Relaxed structures: Fm-3m Ag(111) on Pm-3n Mo3Ga(110)

10 cells of Ag(111) on 2 of Mo3Ga(110), with [1-21] along [001]; the film is strained by −1.3% and −3.3% in the plane and +2.0% along its normal. The learned potential PET-MAD placed the film on the substrate, for up to three pairs of terminations. DFT then relaxed up to 6 Å on each side of the interface, with the rest of the substrate held and the rest of the film rigid, and the same atoms of each slab alone.

The interface (Ag50Ga16Mo48), relaxed in r2SCAN+rVV10:
114
Lattice="4.9352 0 0 0 13.9587 0 0 0 38.4" pbc="T T F"
Ga 2.467 3.519 6.882
Ga 0.009 6.951 6.879
Ga 2.467 10.498 6.882
Ga 0.009 13.93 6.879
Mo 4.933 4.271 7.67
Mo 2.474 6.199 7.675
Mo 4.933 11.25 7.67
Mo 2.474 13.178 7.675
Mo 1.235 1.746 8.575
Mo 3.706 1.745 8.574
Mo 1.235 8.725 8.575
Mo 3.706 8.725 8.574
Mo 2.47 4.431 9.383
Mo 0.003 6.039 9.379
Mo 2.47 11.41 9.383
Mo 0.003 13.018 9.379
Ga 2.471 0.002 10.271
Ga 0.003 3.489 10.271
Ga 2.471 6.981 10.271
Ga 0.003 10.469 10.271
Mo 0.001 0.881 11.12
Mo 2.47 2.61 11.122
Mo 0.001 7.86 11.12
Mo 2.47 9.589 11.122
Mo 1.234 5.234 11.992
Mo 3.701 5.234 11.992
Mo 1.234 12.214 11.992
Mo 3.701 12.214 11.992
Mo 2.468 0.872 12.864
Mo 0 2.617 12.864
Mo 2.468 7.852 12.864
Mo 0 9.597 12.864
Ga 0 0 13.736
Ga 2.468 3.49 13.736
Ga 0 6.979 13.736
Ga 2.468 10.469 13.736
Mo 0 4.38 14.599
Mo 2.467 6.094 14.607
Mo 0.001 11.353 14.6
Mo 2.467 13.069 14.591
Mo 1.232 1.748 15.466
Mo 3.701 1.749 15.466
Mo 1.236 8.72 15.476
Mo 3.702 8.721 15.474
Mo 2.473 11.326 16.346
Mo 2.463 4.361 16.361
Mo 4.93 6.122 16.36
Mo 0.003 13.085 16.35
Ga 2.47 0.012 17.15
Ga 4.931 3.484 17.165
Ga 2.462 7 17.184
Ga 0.005 10.438 17.174
Mo 0 0.875 18.166
Mo 2.462 2.611 18.174
Mo 4.931 7.852 18.216
Mo 2.474 9.597 18.198
Mo 1.251 12.201 18.834
Mo 3.7 12.199 18.838
Mo 1.218 5.246 18.871
Mo 3.696 5.243 18.869
Mo 2.478 0.729 19.688
Mo 4.914 2.729 19.695
Mo 2.434 7.759 19.738
Mo 0.065 9.712 19.739
Ag 2.446 3.568 21.014
Ag 0.007 13.784 20.994
Ag 4.904 5 21.64
Ag 2.469 12.334 21.575
Ag 4.882 7.824 21.782
Ag 2.438 9.524 21.863
Ag 2.434 6.239 21.981
Ag 4.933 11.126 22.041
Ag 2.463 1.076 22.3
Ag 4.929 2.284 22.298
Ag 1.544 7.932 24.247
Ag 3.925 3.812 24.316
Ag 1.463 5.133 24.318
Ag 4.002 6.558 24.31
Ag 4.017 9.342 24.266
Ag 1.446 13.463 24.28
Ag 1.528 10.717 24.36
Ag 3.911 12.147 24.354
Ag 4.005 0.936 24.514
Ag 1.536 2.383 24.52
Ag 0.676 0.961 26.761
Ag 3.144 2.357 26.761
Ag 0.676 3.753 26.761
Ag 3.144 5.149 26.761
Ag 0.676 6.545 26.761
Ag 3.144 7.94 26.761
Ag 0.676 9.336 26.761
Ag 3.144 10.732 26.761
Ag 0.676 12.128 26.761
Ag 3.144 13.524 26.761
Ag 2.316 0.957 29.155
Ag 4.784 2.353 29.155
Ag 2.316 3.749 29.155
Ag 4.784 5.144 29.155
Ag 2.316 6.54 29.155
Ag 4.784 7.936 29.155
Ag 2.316 9.332 29.155
Ag 4.784 10.728 29.155
Ag 2.316 12.124 29.155
Ag 4.784 13.52 29.155
Ag 3.956 0.96 31.564
Ag 1.488 2.356 31.564
Ag 3.956 3.751 31.564
Ag 1.488 5.147 31.564
Ag 3.956 6.543 31.564
Ag 1.488 7.939 31.564
Ag 3.956 9.335 31.564
Ag 1.488 10.731 31.564
Ag 3.956 12.127 31.564
Ag 1.488 13.522 31.564

The strained slab of Fm-3m Ag(111) alone (Ag50), relaxed in r2SCAN+rVV10:
50
Lattice="4.9352 0 0 0 13.9587 0 0 0 23.04" pbc="T T F"
Ag 2.352 0.944 6.715
Ag 4.819 2.341 6.721
Ag 2.351 3.737 6.719
Ag 4.817 5.133 6.715
Ag 2.351 6.528 6.714
Ag 4.818 7.923 6.715
Ag 2.35 9.319 6.716
Ag 4.819 10.715 6.715
Ag 2.35 12.11 6.714
Ag 4.819 13.507 6.715
Ag 3.971 0.938 9.129
Ag 1.504 2.336 9.129
Ag 3.974 3.73 9.133
Ag 1.506 5.127 9.13
Ag 3.974 6.523 9.131
Ag 1.507 7.919 9.131
Ag 3.974 9.316 9.131
Ag 1.507 10.713 9.13
Ag 3.975 12.107 9.129
Ag 1.506 13.504 9.131
Ag 0.656 0.942 11.522
Ag 3.123 2.338 11.522
Ag 0.656 3.734 11.522
Ag 3.123 5.13 11.522
Ag 0.656 6.526 11.522
Ag 3.123 7.922 11.522
Ag 0.656 9.318 11.522
Ag 3.123 10.713 11.522
Ag 0.656 12.109 11.522
Ag 3.123 13.505 11.522
Ag 2.296 0.938 13.917
Ag 4.763 2.334 13.917
Ag 2.296 3.73 13.917
Ag 4.763 5.126 13.917
Ag 2.296 6.522 13.917
Ag 4.763 7.918 13.917
Ag 2.296 9.313 13.917
Ag 4.763 10.709 13.917
Ag 2.296 12.105 13.917
Ag 4.763 13.501 13.917
Ag 3.935 0.941 16.326
Ag 1.468 2.337 16.326
Ag 3.935 3.733 16.326
Ag 1.468 5.129 16.326
Ag 3.935 6.524 16.326
Ag 1.468 7.92 16.326
Ag 3.935 9.316 16.326
Ag 1.468 10.712 16.326
Ag 3.935 12.108 16.326
Ag 1.468 13.504 16.326

The interface (Ag50Ga16Mo48), relaxed in r2SCAN+rVV10:
114
Lattice="4.9352 0 0 0 13.9587 0 0 0 38.4" pbc="T T F"
Ga 0.004 6.944 6.715
Ga 0.004 13.924 6.715
Mo 0.009 4.324 7.612
Mo 2.47 6.276 7.584
Mo 0.009 11.304 7.612
Mo 2.47 13.255 7.584
Mo 1.218 1.7 8.49
Mo 3.719 1.7 8.485
Mo 1.218 8.679 8.49
Mo 3.719 8.68 8.485
Mo 2.466 4.39 9.109
Mo 2.466 11.369 9.109
Mo 0 6.036 9.249
Mo 0 13.015 9.249
Ga 0 3.481 10.149
Ga 0 10.46 10.149
Ga 2.469 6.954 10.169
Ga 2.469 13.933 10.169
Mo 0.001 0.882 11.007
Mo 2.468 2.626 10.974
Mo 0.001 7.862 11.007
Mo 2.468 9.605 10.974
Mo 1.235 5.224 11.87
Mo 3.698 5.224 11.871
Mo 1.235 12.203 11.87
Mo 3.698 12.204 11.871
Mo 2.468 0.872 12.731
Mo 0 2.617 12.731
Mo 2.468 7.852 12.731
Mo 0 9.597 12.731
Ga 0 0 13.603
Ga 2.468 3.49 13.603
Ga 0 6.979 13.603
Ga 2.468 10.469 13.603
Mo 0 4.362 14.475
Mo 2.468 6.107 14.475
Mo 0 11.342 14.475
Mo 2.468 13.086 14.475
Mo 1.24 1.739 15.338
Mo 3.711 1.744 15.344
Mo 1.222 8.726 15.34
Mo 3.694 8.721 15.335
Mo 2.47 4.355 16.21
Mo 4.91 6.107 16.228
Mo 2.465 11.338 16.208
Mo 0.023 13.09 16.231
Ga 2.438 6.983 17.046
Ga 2.494 0.002 17.055
Ga 0.012 3.457 17.069
Ga 4.922 10.444 17.062
Mo 2.491 2.562 17.966
Mo 4.892 7.87 18.049
Mo 2.442 9.547 17.961
Mo 0.039 0.888 18.067
Mo 1.213 5.231 18.745
Mo 3.647 5.209 18.729
Mo 1.284 12.186 18.74
Mo 3.716 12.207 18.755
Mo 2.667 0.811 19.641
Mo 2.261 7.791 19.621
Mo 0.005 2.752 19.688
Mo 4.934 9.729 19.666
Ga 2.491 3.481 20.449
Ga 2.454 10.454 20.459
Ag 4.611 6.918 20.778
Ag 0.312 13.879 20.809
Ag 1.989 5.783 21.752
Ag 2.876 12.743 21.785
Ag 0.49 11.415 22.043
Ag 4.365 4.512 22.056
Ag 3.602 1.488 22.24
Ag 1.356 8.499 22.206
Ag 1.158 2.428 22.326
Ag 3.799 9.262 22.288
Ag 0.299 6.823 24.171
Ag 2.756 11.069 24.27
Ag 2.807 5.469 24.44
Ag 2.741 13.846 24.424
Ag 0.276 12.47 24.539
Ag 0.296 1.25 24.603
Ag 2.811 2.711 24.592
Ag 0.361 4.078 24.579
Ag 2.781 8.217 24.627
Ag 0.33 9.671 24.598
Ag 1.95 1.279 26.922
Ag 4.417 2.675 26.922
Ag 1.95 4.071 26.922
Ag 4.417 5.467 26.922
Ag 1.95 6.863 26.922
Ag 4.417 8.259 26.922
Ag 1.95 9.655 26.922
Ag 4.417 11.05 26.922
Ag 1.95 12.446 26.922
Ag 4.417 13.842 26.922
Ag 3.59 1.275 29.317
Ag 1.122 2.671 29.317
Ag 3.59 4.067 29.317
Ag 1.122 5.463 29.317
Ag 3.59 6.859 29.317
Ag 1.122 8.255 29.317
Ag 3.59 9.65 29.317
Ag 1.122 11.046 29.317
Ag 3.59 12.442 29.317
Ag 1.122 13.838 29.317
Ag 0.294 1.278 31.726
Ag 2.762 2.674 31.726
Ag 0.294 4.07 31.726
Ag 2.762 5.465 31.726
Ag 0.294 6.861 31.726
Ag 2.762 8.257 31.726
Ag 0.294 9.653 31.726
Ag 2.762 11.049 31.726
Ag 0.294 12.445 31.726
Ag 2.762 13.841 31.726

The interface (Ag50Ga16Mo48), relaxed in r2SCAN+rVV10:
114
Lattice="4.9352 0 0 0 13.9587 0 0 0 38.4" pbc="T T F"
Mo 0.242 4.204 7.037
Mo 2.696 6.259 7.04
Mo 0.242 11.184 7.037
Mo 2.696 13.238 7.04
Mo 1.195 1.71 7.914
Mo 3.667 1.786 7.914
Mo 1.195 8.689 7.914
Mo 3.667 8.765 7.914
Mo 2.458 4.4 8.501
Mo 4.923 6.07 8.498
Mo 2.458 11.379 8.501
Mo 4.923 13.05 8.498
Ga 4.932 3.509 9.562
Ga 2.463 6.964 9.56
Ga 4.932 10.488 9.562
Ga 2.463 13.943 9.56
Mo 0 0.866 10.386
Mo 2.469 2.624 10.387
Mo 0 7.845 10.386
Mo 2.469 9.604 10.387
Mo 1.236 5.236 11.256
Mo 3.702 5.235 11.257
Mo 1.236 12.215 11.256
Mo 3.702 12.214 11.257
Mo 2.468 0.872 12.117
Mo 0 2.617 12.117
Mo 2.468 7.852 12.117
Mo 0 9.597 12.117
Ga 0 0 12.99
Ga 2.468 3.49 12.99
Ga 0 6.979 12.99
Ga 2.468 10.469 12.99
Mo 0 4.362 13.862
Mo 2.468 6.107 13.862
Mo 0 11.342 13.862
Mo 2.468 13.086 13.862
Mo 1.231 1.745 14.723
Mo 3.699 1.746 14.723
Mo 1.233 8.72 14.722
Mo 3.701 8.729 14.722
Mo 2.466 4.363 15.609
Mo 0.002 6.107 15.608
Mo 2.469 11.343 15.609
Mo 4.933 13.086 15.609
Ga 2.475 6.99 16.45
Ga 0.007 10.46 16.449
Ga 2.459 0.012 16.451
Ga 4.927 3.481 16.451
Mo 4.923 0.949 17.36
Mo 2.454 2.544 17.362
Mo 0.007 7.928 17.358
Mo 2.475 9.524 17.36
Mo 1.232 5.238 18.125
Mo 3.698 12.214 18.125
Mo 3.7 5.234 18.156
Mo 1.231 12.215 18.155
Mo 2.439 0.738 19.101
Mo 4.91 2.755 19.102
Mo 2.485 7.716 19.099
Mo 0.016 9.737 19.099
Ga 4.908 0.039 19.773
Ga 2.445 3.453 19.777
Ga 0.011 7.027 19.772
Ga 2.478 10.432 19.776
Ag 1.242 5.285 21.342
Ag 3.66 12.263 21.362
Ag 3.718 1.152 21.783
Ag 1.252 2.463 21.823
Ag 1.207 8.135 21.782
Ag 3.675 9.433 21.814
Ag 3.793 3.932 21.878
Ag 3.599 6.672 21.892
Ag 1.114 10.908 21.87
Ag 1.305 13.651 21.898
Ag 0.421 6.672 24.125
Ag 2.881 10.903 24.127
Ag 0.429 1.116 24.218
Ag 2.901 2.499 24.208
Ag 0.45 3.913 24.16
Ag 2.87 5.285 24.2
Ag 2.862 8.095 24.222
Ag 0.397 9.476 24.213
Ag 0.4 12.285 24.203
Ag 2.92 13.665 24.151
Ag 2.051 1.11 26.581
Ag 4.518 2.506 26.581
Ag 2.051 3.901 26.581
Ag 4.518 5.297 26.581
Ag 2.051 6.693 26.581
Ag 4.518 8.089 26.581
Ag 2.051 9.485 26.581
Ag 4.518 10.881 26.581
Ag 2.051 12.277 26.581
Ag 4.518 13.673 26.581
Ag 3.691 1.106 28.976
Ag 1.223 2.501 28.976
Ag 3.691 3.897 28.976
Ag 1.223 5.293 28.976
Ag 3.691 6.689 28.976
Ag 1.223 8.085 28.976
Ag 3.691 9.481 28.976
Ag 1.223 10.877 28.976
Ag 3.691 12.272 28.976
Ag 1.223 13.668 28.976
Ag 0.395 1.108 31.385
Ag 2.863 2.504 31.385
Ag 0.395 3.9 31.385
Ag 2.863 5.296 31.385
Ag 0.395 6.692 31.385
Ag 2.863 8.088 31.385
Ag 0.395 9.483 31.385
Ag 2.863 10.879 31.385
Ag 0.395 12.275 31.385
Ag 2.863 13.671 31.385
